Relaxed point defects in AuAlO2 (P63/mmc)

Each is one defect in a periodic cell, named by the atoms that it adds and removes. Nearby atoms may have rearranged, and its site needn't be the most stable one. Unless it was free, the lattice is the bulk crystal's, which may come from another functional.

One interstitial H atom (Al24Au24HO48, charge -1), loosely relaxed in r2SCAN+rVV10:
97
Lattice="8.669 5.0051 0 0 10.0101 0 0 0 12.2016" pbc="T T T"
O 1.443 9.199 0.616
O 0.004 1.678 0.886
O 2.881 1.679 0.878
O 1.443 4.199 0.929
O 4.332 4.191 0.938
O 7.235 4.192 0.885
O 0.004 6.706 0.878
O 2.882 6.706 0.891
O 5.785 6.69 0.928
O 4.321 9.197 0.89
O 7.224 9.197 0.937
O 5.772 11.696 0.928
H 1.423 9.216 1.778
Au 0.013 1.659 3.032
Au 1.443 4.191 3.037
Au 4.331 4.186 3.037
Au 7.26 4.19 3.031
Au 0.025 6.732 3.028
Au 2.868 6.726 3.035
Au 5.777 6.69 3.036
Au 4.293 9.193 3.033
Au 7.224 9.197 3.036
Au 2.869 11.656 3.029
Au 5.779 11.696 3.038
Au 1.427 9.205 3.349
O 1.445 4.193 5.143
O 4.334 4.184 5.136
O 5.787 6.681 5.143
O 7.224 9.189 5.134
O 5.772 11.686 5.144
O 0.005 1.677 5.18
O 2.885 1.676 5.188
O 7.231 4.181 5.181
O 0.002 6.692 5.188
O 2.889 6.692 5.18
O 4.328 9.186 5.18
O 1.449 9.184 5.461
Al 1.446 2.528 6.095
Al 4.325 2.515 6.085
Al 2.896 5.024 6.083
Al 5.784 5.008 6.082
Al 4.347 7.513 6.095
Al 7.234 7.521 6.082
Al 5.776 10.013 6.083
Al 8.664 10.031 6.083
Al 7.214 12.517 6.094
Al 8.665 5.02 6.168
Al 1.445 7.511 6.17
Al 2.897 10.026 6.17
O 5.759 3.341 7.026
O 2.895 3.374 7.028
O 1.448 5.839 7.046
O 4.353 5.837 7.027
O 7.216 5.857 7.044
O 5.802 8.345 7.027
O 8.666 8.376 7.026
O 7.206 10.84 7.027
O 4.347 10.861 7.045
O 1.444 0.92 7.1
O 2.957 8.315 7.101
O 8.604 13.323 7.1
Au 1.445 0.882 9.133
Au 5.769 3.35 9.136
Au 2.894 3.37 9.136
Au 1.444 5.845 9.135
Au 4.344 5.852 9.137
Au 7.215 5.858 9.132
Au 2.919 8.342 9.136
Au 5.786 8.351 9.137
Au 8.667 8.367 9.136
Au 7.213 10.848 9.136
Au 4.345 10.866 9.133
Au 8.639 13.345 9.134
O 1.442 0.919 11.172
O 2.892 3.379 11.246
O 5.758 3.351 11.247
O 1.446 5.844 11.227
O 4.347 5.849 11.248
O 7.206 5.87 11.223
O 2.944 8.331 11.177
O 5.795 8.356 11.248
O 8.663 8.382 11.247
O 4.351 10.872 11.226
O 7.207 10.851 11.245
O 8.612 13.337 11.17
Al 8.649 5.036 12.087
Al 1.442 7.509 12.096
Al 2.907 10.043 12.094
Al 1.443 2.535 12.177
Al 4.325 2.525 12.189
Al 2.894 5.031 12.192
Al 5.778 5.018 12.191
Al 4.343 7.524 12.181
Al 7.23 7.532 12.19
Al 5.778 10.024 12.19
Al 8.662 10.037 12.189
Al 7.213 12.529 12.176

One interstitial H atom (Al46Au46HO92, charge +1), relaxed in r2SCAN+rVV10:
185
Lattice="10.1139 -7.5076 0 0 -5.0051 12.2016 -8.669 -10.0101 0" pbc="T T T"
Al -4.336 -12.512 -0.001
Al -1.445 -12.511 0
Al 1.446 -12.511 0
Al 4.337 -12.512 0
Al -5.777 -10.012 0
Al -2.888 -10.012 0.001
Al 0 -10.011 -0.001
Al 2.889 -10.01 0.001
Al 5.778 -10.011 0.002
Al -4.331 -7.509 -0.001
Al -1.444 -7.509 -0.001
Al 1.444 -7.509 0
Al 4.331 -7.507 0.001
Al -2.889 -5.008 -0.001
Al -0.001 -5.008 -0.001
Al 2.886 -5.004 -0.001
Al 1.445 -2.504 0.001
O 1.454 -15.845 0.949
O -2.891 -13.347 0.948
O 0.001 -13.349 0.949
O 2.891 -13.348 0.948
O -7.225 -10.844 0.949
O -4.334 -10.846 0.947
O -1.444 -10.846 0.946
O 1.445 -10.845 0.946
O 4.334 -10.844 0.948
O 7.224 -10.845 0.949
O 8.669 -8.353 0.949
O -5.777 -8.343 0.949
O -2.889 -8.343 0.946
O 0 -8.343 0.945
O 2.889 -8.341 0.946
O 5.78 -8.34 0.95
O -4.333 -5.84 0.946
O -1.445 -5.84 0.945
O 1.444 -5.839 0.947
O 4.333 -5.838 0.947
O 7.215 -5.833 0.95
O -0.001 -3.338 0.948
O 2.889 -3.337 0.947
H -0.005 -16.688 3.051
Au -1.534 -15.795 3.051
Au 1.533 -15.797 3.05
Au -5.783 -13.347 3.05
Au -2.903 -13.333 3.05
Au 0 -13.331 3.051
Au 2.903 -13.33 3.05
Au 5.785 -13.347 3.051
Au -7.213 -10.851 3.05
Au 7.216 -10.864 3.051
Au -4.33 -10.843 3.05
Au -1.442 -10.839 3.05
Au 1.445 -10.837 3.05
Au 4.33 -10.844 3.051
Au 8.67 -8.446 3.05
Au -5.755 -8.339 3.051
Au -2.884 -8.342 3.05
Au -0.001 -8.343 3.05
Au 2.882 -8.342 3.05
Au 5.765 -8.347 3.05
Au -1.444 -5.849 3.051
Au 1.439 -5.843 3.05
Au 4.311 -5.837 3.05
Au 0.004 -3.359 3.05
O 0 -18.363 5.152
O -1.454 -15.844 5.152
O 1.454 -15.844 5.152
O 4.336 -15.849 5.153
O -5.781 -13.347 5.155
O -2.892 -13.347 5.153
O 0 -13.348 5.152
O 2.891 -13.347 5.153
O 5.78 -13.347 5.155
O -7.226 -10.844 5.152
O -4.335 -10.844 5.154
O -1.445 -10.845 5.154
O 1.445 -10.844 5.155
O 4.335 -10.845 5.153
O 7.224 -10.846 5.153
O -2.89 -8.342 5.155
O 0 -8.342 5.156
O 2.889 -8.342 5.155
O 5.78 -8.341 5.151
O -1.445 -5.84 5.156
O 1.444 -5.839 5.154
O 4.333 -5.839 5.154
O -0.001 -3.338 5.153
Al -1.45 -17.52 6.103
Al 1.449 -17.52 6.103
Al -2.896 -15.012 6.108
Al -0.001 -15.009 6.103
Al 2.895 -15.012 6.108
Al -7.224 -12.514 6.1
Al -4.337 -12.511 6.101
Al -1.446 -12.51 6.1
Al 1.445 -12.51 6.1
Al 4.336 -12.512 6.101
Al 7.225 -12.516 6.102
Al -5.778 -10.01 6.101
Al -2.889 -10.01 6.1
Al 0 -10.01 6.101
Al 2.889 -10.01 6.1
Al 5.778 -10.012 6.1
Al 8.669 -10.017 6.108
Al -4.332 -7.508 6.102
Al -1.444 -7.509 6.101
Al 1.444 -7.509 6.101
Al 4.331 -7.508 6.1
Al -0.001 -5.008 6.102
Al 2.886 -5.005 6.102
O 1.444 -19.186 7.039
O -2.891 -16.683 7.039
O -0.001 -16.683 7.027
O 2.889 -16.683 7.039
O -4.337 -14.18 7.041
O -1.446 -14.18 7.039
O 1.445 -14.181 7.039
O 4.336 -14.18 7.042
O -5.782 -11.677 7.039
O -2.891 -11.679 7.04
O 0 -11.68 7.039
O 2.89 -11.679 7.04
O 5.78 -11.677 7.04
O 8.668 -11.68 7.043
O -4.336 -9.176 7.04
O -1.446 -9.177 7.041
O 1.445 -9.177 7.041
O 4.336 -9.176 7.038
O 7.224 -9.176 7.039
O -2.89 -6.674 7.042
O 0 -6.674 7.042
O 2.889 -6.672 7.041
O 1.442 -4.17 7.041
Au 0.002 -16.686 9.147
Au -2.889 -11.68 9.15
Au -1.446 -9.177 9.15
Au 4.334 -9.175 9.15
Au 1.445 -19.187 9.151
Au -2.89 -16.684 9.152
Au 2.891 -16.685 9.152
Au -7.225 -14.181 9.151
Au -4.334 -14.182 9.153
Au -1.444 -14.183 9.152
Au 1.446 -14.182 9.151
Au 4.334 -14.181 9.153
Au 7.222 -14.18 9.152
Au -5.778 -11.68 9.15
Au 0 -11.68 9.15
Au 2.888 -11.678 9.151
Au 5.78 -11.677 9.151
Au 8.669 -11.679 9.158
Au -4.334 -9.177 9.151
Au 1.444 -9.175 9.151
Au 7.224 -9.175 9.151
Au -0.001 -6.673 9.151
Au 2.888 -6.673 9.151
O -1.445 -19.186 11.263
O 1.446 -19.187 11.263
O -5.781 -16.683 11.263
O -2.89 -16.685 11.262
O 0.001 -16.686 11.262
O 2.892 -16.685 11.262
O 5.781 -16.683 11.263
O -7.223 -14.181 11.264
O -4.335 -14.182 11.263
O -1.445 -14.183 11.261
O 1.446 -14.182 11.261
O 4.335 -14.181 11.264
O 7.223 -14.181 11.264
O -5.776 -11.679 11.262
O -2.889 -11.68 11.26
O 0.001 -11.679 11.26
O 2.889 -11.677 11.262
O 5.779 -11.678 11.264
O 8.669 -11.678 11.277
O -1.446 -9.177 11.261
O 1.442 -9.175 11.262
O 4.332 -9.175 11.261
O -0.001 -6.674 11.263
Al 0 -20.015 12.2
Al 2.896 -20.018 12.195
Al 7.219 -12.515 12.2
Al 5.773 -10.007 12.195
Al -1.446 -7.514 12.194
Al 0.004 -5.008 12.199
